Relaxed structures from a DFT study of the reaction O-AlEt2* → O-AlHEt* + CH2=CH2 (β-hydride elimination; following O-H* + AlEt3 → O-AlEt2* + C2H6; the grafted Al is bonded to one O and one OH of the surface) on α-cristobalite SiO2(101) with 4.9 single silanols per nm²

They can include metastable forms and reference structures, such as a clean host or a free molecule. Learned potentials proposed many of the starting structures, and made any amorphous part.

A slab (AlC2H21O64Si32), relaxed in r2SCAN+rVV10 with the first 40 atoms held:
120
Lattice="12.8567 0 0 -2.0524 12.6918 0 0 0 25" pbc="T T F"
H 7.08 2.814 6
H 3.353 5.987 6
H -0.375 9.16 6
H 8.755 12.333 6
H 1.73 0.184 6.474
H 10.859 3.357 6.474
H 7.132 6.53 6.474
H 3.405 9.703 6.474
O 5.86 1.102 7.332
O 2.133 4.275 7.332
O 11.262 7.448 7.332
O 7.535 10.621 7.332
Si 6.589 2.542 7.355
Si 2.862 5.715 7.355
Si -0.866 8.888 7.355
Si 8.264 12.061 7.355
Si 2.254 0.295 7.843
O 9.267 0.518 7.774
Si 11.383 3.467 7.843
O 5.539 3.691 7.774
Si 7.656 6.64 7.843
O 1.812 6.864 7.774
Si 3.929 9.813 7.843
O 10.941 10.037 7.774
O 0 2.816 7.898
O 9.129 5.989 7.898
O 5.402 9.162 7.898
O 1.675 12.335 7.898
Si 5.232 0.017 8.345
O 2.383 1.84 8.29
Si 1.505 3.19 8.345
O 11.512 5.013 8.29
Si 10.634 6.363 8.345
O 7.785 8.186 8.29
Si 6.907 9.536 8.345
O 4.058 11.358 8.29
O 7.806 2.577 8.414
O 4.078 5.75 8.414
O 0.351 8.923 8.414
O 9.481 12.096 8.414
Si 9.105 1.719 8.855
O 10.407 2.674 8.866
Si 5.379 4.894 8.854
O 6.681 5.849 8.863
Si 1.65 8.063 8.852
O 2.953 9.02 8.862
Si 10.781 11.237 8.855
O -0.777 12.196 8.862
O 5.228 0.676 9.817
O 1.518 3.821 9.829
O 10.648 7.002 9.825
O 6.936 10.192 9.817
O 1.464 7.465 10.339
O 10.594 10.655 10.35
O 8.912 1.148 10.361
O 5.196 4.344 10.362
Si 4.522 0.446 11.248
O 5.466 8.513 11.197
Si 6.258 9.922 11.246
O 1.686 11.728 11.218
O 0.035 2.188 11.26
Si 0.837 3.597 11.272
O 9.203 5.337 11.251
Si 9.978 6.762 11.266
O 3.552 1.676 11.612
O -0.168 4.822 11.59
O 8.951 7.966 11.594
O 5.22 11.12 11.583
Si 9.381 1.353 11.9
Si 5.654 4.562 11.901
Si 1.924 7.721 11.873
Si 11.068 10.868 11.888
O 3.398 7.117 12.145
O 10.847 0.75 12.167
O 7.122 3.951 12.163
O 2.051 9.292 12.183
O -0.323 10.262 12.152
O -1.688 12.439 12.245
O 9.471 2.912 12.293
O 5.776 6.128 12.289
O 5.722 0.457 12.352
Si 12.401 1.126 12.392
O 1.984 3.618 12.412
Si 8.673 4.312 12.397
O 11.134 6.798 12.395
Si 4.941 7.505 12.363
O 7.403 9.955 12.386
Si 1.227 10.675 12.388
Si -0.393 5.942 12.742
Si 8.731 9.092 12.741
Si 4.978 12.284 12.663
O 8.319 0.537 12.835
Si 3.324 2.787 12.781
O 4.592 3.79 12.839
O 0.873 6.944 12.828
O 9.998 10.089 12.826
O 5.182 8.267 13.793
O 1.571 11.321 13.794
O -0.216 1.784 13.861
O 8.915 5.001 13.854
O 4.541 11.498 14.091
H 0.683 1.719 14.211
O 2.999 2.106 14.21
H 9.822 4.96 14.188
O -0.743 5.222 14.16
H 6.073 8.177 14.161
O 8.367 8.377 14.158
H 4.906 10.604 14.209
H 8.754 7.514 14.337
H -0.303 4.39 14.365
H 3.66 1.525 14.634
H 2.854 8.483 15.044
Al 2.776 11.644 15.005
H 4.81 0.522 15.351
H 1.275 9.012 15.601
C 2.32 8.897 15.902
C 2.926 10.237 16.353
H 2.35 8.141 16.691
H 3.968 10.088 16.661
H 2.42 10.576 17.266

A slab (AlC2H21O64Si32), relaxed in r2SCAN+rVV10 with the first 40 atoms held:
120
Lattice="12.8567 0 0 -2.0524 12.6918 0 0 0 25" pbc="T T F"
H 7.08 2.814 6
H 3.353 5.987 6
H -0.375 9.16 6
H 8.755 12.333 6
H 1.73 0.184 6.474
H 10.859 3.357 6.474
H 7.132 6.53 6.474
H 3.405 9.703 6.474
O 5.86 1.102 7.332
O 2.133 4.275 7.332
O 11.262 7.448 7.332
O 7.535 10.621 7.332
Si 6.589 2.542 7.355
Si 2.862 5.715 7.355
Si -0.866 8.888 7.355
Si 8.264 12.061 7.355
Si 2.254 0.295 7.843
O 9.267 0.518 7.774
Si 11.383 3.467 7.843
O 5.539 3.691 7.774
Si 7.656 6.64 7.843
O 1.812 6.864 7.774
Si 3.929 9.813 7.843
O 10.941 10.037 7.774
O 0 2.816 7.898
O 9.129 5.989 7.898
O 5.402 9.162 7.898
O 1.675 12.335 7.898
Si 5.232 0.017 8.345
O 2.383 1.84 8.29
Si 1.505 3.19 8.345
O 11.512 5.013 8.29
Si 10.634 6.363 8.345
O 7.785 8.186 8.29
Si 6.907 9.536 8.345
O 4.058 11.358 8.29
O 7.806 2.577 8.414
O 4.078 5.75 8.414
O 0.351 8.923 8.414
O 9.481 12.096 8.414
Si 9.105 1.719 8.855
O 10.407 2.674 8.866
Si 5.379 4.895 8.855
O 6.682 5.849 8.862
Si 1.649 8.063 8.851
O 2.952 9.02 8.863
Si 10.781 11.237 8.855
O -0.777 12.196 8.862
O 5.225 0.67 9.82
O 1.52 3.823 9.828
O 10.648 7.004 9.824
O 6.939 10.189 9.818
O 1.455 7.463 10.336
O 8.913 1.15 10.361
O 5.197 4.351 10.365
O 10.599 10.657 10.352
O 9.2 5.341 11.249
O 5.46 8.519 11.2
Si 6.257 9.925 11.246
O 1.687 11.731 11.243
Si 4.525 0.447 11.254
O 0.04 2.185 11.254
Si 0.838 3.597 11.268
Si 9.976 6.764 11.265
O 3.557 1.682 11.614
O -0.173 4.818 11.584
O 8.951 7.97 11.594
O 5.223 11.129 11.574
Si 9.383 1.358 11.9
Si 5.652 4.571 11.906
Si 1.919 7.714 11.868
Si 11.069 10.87 11.892
O 3.394 7.108 12.131
O 10.849 0.757 12.167
O 7.12 3.959 12.169
O 2.047 9.284 12.185
O -0.324 10.264 12.165
O -1.688 12.441 12.25
O 9.469 2.917 12.293
O 5.774 6.137 12.298
O 5.728 0.463 12.354
Si 12.404 1.13 12.391
O 1.982 3.621 12.41
Si 8.671 4.318 12.398
O 11.133 6.797 12.394
Si 4.931 7.509 12.363
O 7.398 9.955 12.389
Si 1.228 10.668 12.404
Si -0.397 5.935 12.739
Si 8.728 9.093 12.743
Si 4.984 12.287 12.66
O 8.323 0.54 12.836
Si 3.323 2.792 12.781
O 4.59 3.798 12.843
O 0.871 6.936 12.827
O 9.994 10.093 12.827
O 5.149 8.278 13.794
O 1.578 11.288 13.821
O -0.213 1.798 13.856
O 8.918 5.008 13.853
O 4.552 11.492 14.082
H 0.686 1.73 14.208
O 2.996 2.11 14.208
H 9.826 4.967 14.185
O -0.746 5.21 14.154
H 6.031 8.183 14.181
O 8.37 8.376 14.159
H 4.901 10.587 14.181
H -0.326 4.363 14.341
H 8.747 7.507 14.331
H 3.657 1.531 14.634
Al 2.799 11.639 15.008
H 4.822 0.52 15.345
H 3.111 9.301 15.907
C 3.068 10.287 16.388
H 5.233 10.435 16.709
H 2.167 10.251 17.013
C 4.302 10.484 17.281
H 4.292 11.459 17.775
H 4.376 9.726 18.065

A slab (AlC2H21O64Si32), relaxed in r2SCAN+rVV10 with the first 40 atoms held:
120
Lattice="12.8567 0 0 -2.0524 12.6918 0 0 0 25" pbc="T T F"
H 7.08 2.814 6
H 3.353 5.987 6
H -0.375 9.16 6
H 8.755 12.333 6
H 1.73 0.184 6.474
H 10.859 3.357 6.474
H 7.132 6.53 6.474
H 3.405 9.703 6.474
O 5.86 1.102 7.332
O 2.133 4.275 7.332
O 11.262 7.448 7.332
O 7.535 10.621 7.332
Si 6.589 2.542 7.355
Si 2.862 5.715 7.355
Si -0.866 8.888 7.355
Si 8.264 12.061 7.355
Si 2.254 0.295 7.843
O 9.267 0.518 7.774
Si 11.383 3.467 7.843
O 5.539 3.691 7.774
Si 7.656 6.64 7.843
O 1.812 6.864 7.774
Si 3.929 9.813 7.843
O 10.941 10.037 7.774
O 0 2.816 7.898
O 9.129 5.989 7.898
O 5.402 9.162 7.898
O 1.675 12.335 7.898
Si 5.232 0.017 8.345
O 2.383 1.84 8.29
Si 1.505 3.19 8.345
O 11.512 5.013 8.29
Si 10.634 6.363 8.345
O 7.785 8.186 8.29
Si 6.907 9.536 8.345
O 4.058 11.358 8.29
O 7.806 2.577 8.414
O 4.078 5.75 8.414
O 0.351 8.923 8.414
O 9.481 12.096 8.414
Si 9.106 1.719 8.854
O 10.407 2.675 8.865
Si 5.379 4.894 8.854
O 6.681 5.85 8.862
Si 1.65 8.063 8.851
O 2.952 9.02 8.862
Si 10.781 11.236 8.855
O -0.777 12.196 8.862
O 5.226 0.674 9.818
O 1.518 3.824 9.828
O 10.647 7.006 9.823
O 6.932 10.188 9.82
O 1.461 7.463 10.337
O 10.599 10.652 10.349
O 8.919 1.145 10.359
O 5.199 4.341 10.361
O 5.455 8.529 11.217
O 1.688 11.735 11.236
Si 4.523 0.453 11.251
O 0.034 2.198 11.262
Si 0.837 3.606 11.271
O 9.189 5.355 11.251
Si 9.972 6.774 11.264
Si 6.255 9.933 11.252
O 3.551 1.685 11.609
O -0.168 4.831 11.586
O 8.953 7.986 11.591
O 5.227 11.142 11.583
Si 9.391 1.365 11.895
Si 5.656 4.565 11.901
Si 1.924 7.72 11.869
Si 11.073 10.873 11.886
O 3.395 7.108 12.139
O 10.852 0.757 12.173
O 7.123 3.952 12.168
O 2.054 9.29 12.18
O -0.321 10.264 12.158
O -1.68 12.446 12.23
O 9.482 2.927 12.271
O 5.778 6.132 12.28
O 5.723 0.473 12.354
Si 12.408 1.131 12.392
O 1.984 3.628 12.41
Si 8.674 4.32 12.394
O 11.129 6.804 12.394
Si 4.935 7.504 12.371
O 7.4 9.966 12.392
Si 1.231 10.672 12.397
Si -0.397 5.95 12.739
Si 8.731 9.107 12.743
Si 4.985 12.307 12.663
O 8.323 0.562 12.835
Si 3.322 2.794 12.778
O 4.592 3.796 12.84
O 0.869 6.951 12.827
O 9.998 10.104 12.827
O 5.16 8.242 13.814
O 1.576 11.297 13.813
O -0.202 1.778 13.864
O 8.923 4.996 13.855
O 4.556 11.534 14.096
H 0.702 1.722 14.203
O 2.993 2.11 14.205
H 9.833 4.957 14.181
O -0.751 5.232 14.158
H 6.048 8.152 14.189
O 8.373 8.391 14.16
H 4.955 10.662 14.251
H -0.284 4.422 14.385
H 8.782 7.541 14.353
H 3.65 1.527 14.632
Al 2.788 11.643 15.009
H 4.786 0.52 15.364
H 2.985 9.28 15.851
C 3.065 10.253 16.353
H 5.253 10.175 16.51
H 2.216 10.276 17.048
C 4.375 10.313 17.15
H 4.505 11.275 17.651
H 4.43 9.538 17.918

A slab (AlC2H21O64Si32), relaxed in r2SCAN+rVV10 with the first 40 atoms held:
120
Lattice="12.8567 0 0 -2.0524 12.6918 0 0 0 25" pbc="T T F"
H 7.08 2.814 6
H 3.353 5.987 6
H -0.375 9.16 6
H 8.755 12.333 6
H 1.73 0.184 6.474
H 10.859 3.357 6.474
H 7.132 6.53 6.474
H 3.405 9.703 6.474
O 5.86 1.102 7.332
O 2.133 4.275 7.332
O 11.262 7.448 7.332
O 7.535 10.621 7.332
Si 6.589 2.542 7.355
Si 2.862 5.715 7.355
Si -0.866 8.888 7.355
Si 8.264 12.061 7.355
Si 2.254 0.294 7.843
O 9.266 0.518 7.774
Si 11.383 3.467 7.843
O 5.539 3.691 7.774
Si 7.656 6.64 7.843
O 1.812 6.864 7.774
Si 3.929 9.813 7.843
O 10.942 10.037 7.774
O 0 2.816 7.898
O 9.129 5.989 7.898
O 5.402 9.162 7.898
O 1.675 12.335 7.898
Si 5.232 0.017 8.345
O 2.383 1.84 8.29
Si 1.505 3.19 8.345
O 11.512 5.013 8.29
Si 10.634 6.363 8.345
O 7.785 8.186 8.29
Si 6.907 9.536 8.345
O 4.058 11.358 8.29
O 7.806 2.577 8.414
O 4.078 5.75 8.414
O 0.351 8.923 8.414
O 9.48 12.096 8.414
Si 9.106 1.718 8.855
O 10.407 2.674 8.866
Si 5.378 4.894 8.854
O 6.681 5.849 8.863
Si 1.65 8.063 8.853
O 2.952 9.021 8.862
Si 10.781 11.236 8.854
O -0.777 12.196 8.862
O 5.228 0.679 9.816
O 1.516 3.824 9.828
O 10.646 7.004 9.824
O 6.933 10.194 9.817
O 1.468 7.468 10.342
O 10.597 10.651 10.348
O 8.917 1.144 10.36
O 5.197 4.339 10.361
Si 4.521 0.455 11.247
O 5.46 8.525 11.204
Si 6.255 9.932 11.248
O 1.684 11.738 11.222
O 0.027 2.205 11.267
Si 0.835 3.61 11.272
O 9.192 5.353 11.257
Si 9.973 6.774 11.267
O 3.551 1.688 11.608
O -0.164 4.84 11.587
O 8.954 7.985 11.593
O 5.22 11.134 11.585
Si 9.386 1.36 11.898
Si 5.655 4.564 11.9
Si 1.927 7.73 11.875
Si 11.072 10.875 11.884
O 10.849 0.756 12.177
O 7.122 3.952 12.167
O 3.399 7.123 12.157
O 2.055 9.301 12.182
O -0.322 10.267 12.156
O -1.682 12.449 12.224
O 9.476 2.922 12.275
O 5.778 6.132 12.275
O 5.72 0.469 12.352
Si 12.405 1.132 12.394
O 1.983 3.63 12.41
Si 8.672 4.317 12.398
O 11.13 6.809 12.396
Si 4.944 7.508 12.367
O 7.4 9.968 12.386
Si 1.229 10.682 12.39
Si -0.394 5.957 12.742
Si 8.731 9.11 12.74
Si 4.978 12.299 12.664
O 8.318 0.552 12.835
Si 3.321 2.796 12.778
O 4.592 3.797 12.841
O 0.871 6.96 12.831
O 9.999 10.106 12.827
O 5.195 8.254 13.801
O 1.572 11.326 13.798
O -0.204 1.771 13.868
O 8.919 4.989 13.86
O 4.541 11.523 14.096
H 0.703 1.721 14.203
O 2.992 2.111 14.203
H 9.828 4.952 14.188
O -0.75 5.238 14.159
H 6.091 8.172 14.158
O 8.364 8.4 14.159
H 4.923 10.64 14.236
H -0.276 4.436 14.397
H 8.79 7.564 14.372
H 3.655 1.532 14.63
Al 2.772 11.669 15.006
H 2.895 8.521 15.074
H 4.798 0.551 15.336
H 1.31 9.014 15.643
C 2.359 8.926 15.936
C 2.934 10.283 16.375
H 2.416 8.174 16.728
H 3.977 10.158 16.695
H 2.413 10.622 17.279

A slab (AlC2H21O64Si32), relaxed in r2SCAN+rVV10 with the first 40 atoms held:
120
Lattice="12.8567 0 0 -2.0524 12.6918 0 0 0 25" pbc="T T F"
H 7.08 2.814 6
H 3.353 5.987 6
H -0.375 9.16 6
H 8.755 12.333 6
H 1.73 0.184 6.474
H 10.859 3.357 6.474
H 7.132 6.53 6.474
H 3.405 9.703 6.474
O 5.86 1.102 7.332
O 2.133 4.275 7.332
O 11.262 7.448 7.332
O 7.535 10.621 7.332
Si 6.589 2.542 7.355
Si 2.862 5.715 7.355
Si -0.866 8.888 7.355
Si 8.264 12.061 7.355
Si 2.254 0.294 7.843
O 9.266 0.518 7.774
Si 11.383 3.467 7.843
O 5.539 3.691 7.774
Si 7.656 6.64 7.843
O 1.812 6.864 7.774
Si 3.929 9.813 7.843
O 10.942 10.037 7.774
O 0 2.816 7.898
O 9.129 5.989 7.898
O 5.402 9.162 7.898
O 1.675 12.335 7.898
Si 5.232 0.017 8.345
O 2.383 1.84 8.29
Si 1.505 3.19 8.345
O 11.512 5.013 8.29
Si 10.634 6.363 8.345
O 7.785 8.186 8.29
Si 6.907 9.536 8.345
O 4.058 11.358 8.29
O 7.806 2.577 8.414
O 4.078 5.75 8.414
O 0.351 8.923 8.414
O 9.48 12.096 8.414
Si 9.103 1.719 8.847
Si 5.38 4.893 8.846
Si 10.774 11.237 8.849
O 10.41 2.671 8.864
O 6.681 5.849 8.865
Si 1.648 8.068 8.863
O 2.957 9.014 8.862
O -0.776 12.191 8.867
O 5.293 0.659 9.821
O 10.676 7.011 9.819
O 6.908 10.156 9.838
O 1.549 3.776 9.855
O 8.883 1.143 10.334
O 5.203 4.299 10.34
O 10.524 10.663 10.334
O 1.443 7.537 10.377
Si 4.647 0.305 11.249
O 9.269 5.293 11.2
O 1.862 11.565 11.151
O 0.083 2.118 11.284
Si 0.905 3.507 11.307
Si 10.026 6.724 11.261
O 5.532 8.499 11.34
Si 6.308 9.92 11.318
O 3.559 1.47 11.595
O 8.986 7.896 11.63
O -0.072 4.73 11.676
O 5.311 11.126 11.703
Si 11.083 10.808 11.844
Si 9.408 1.327 11.851
Si 5.721 4.507 11.858
Si 1.942 7.711 11.916
O -0.292 10.195 11.922
O 10.861 0.641 12.011
O 7.195 3.902 12.093
O 3.411 7.065 12.072
O 9.587 2.889 12.236
Si 8.747 4.263 12.342
O 5.778 6.054 12.273
Si 1.21 10.643 12.338
O -1.669 12.364 12.288
O 5.771 0.387 12.403
Si 12.384 1.037 12.354
O 2.075 3.436 12.444
O 11.195 6.729 12.376
Si 4.942 7.438 12.417
O 2.038 9.251 12.389
O 7.511 9.933 12.398
Si 3.45 2.639 12.68
O 8.363 0.61 12.839
O 4.688 3.656 12.791
Si -0.345 5.886 12.778
Si 8.798 9.033 12.774
O 10.096 9.998 12.835
Si 5.065 12.267 12.829
O 0.92 6.88 12.863
O 1.251 11.498 13.677
O 12.56 1.748 13.814
O 8.951 4.956 13.804
O 5.023 8.003 13.926
O 3.442 1.849 14.174
H 9.854 4.939 14.152
O -0.724 5.19 14.203
O 8.493 8.338 14.207
H 8.704 7.404 14.301
H 5.843 8.386 14.252
O 4.884 11.61 14.285
H -0.331 4.331 14.386
H 12.6 1.166 14.58
H 3.964 2.334 14.828
H -1.767 11.799 14.823
H 4.143 11.92 14.829
Al 1.303 12.664 14.941
H 4.822 0.07 15.599
C -1.388 11.745 15.847
H -1.033 10.72 15.969
C 1.784 0.072 16.114
H 1.384 1.095 16.083
H 10.616 11.868 16.522
H 0.077 12.645 17.148
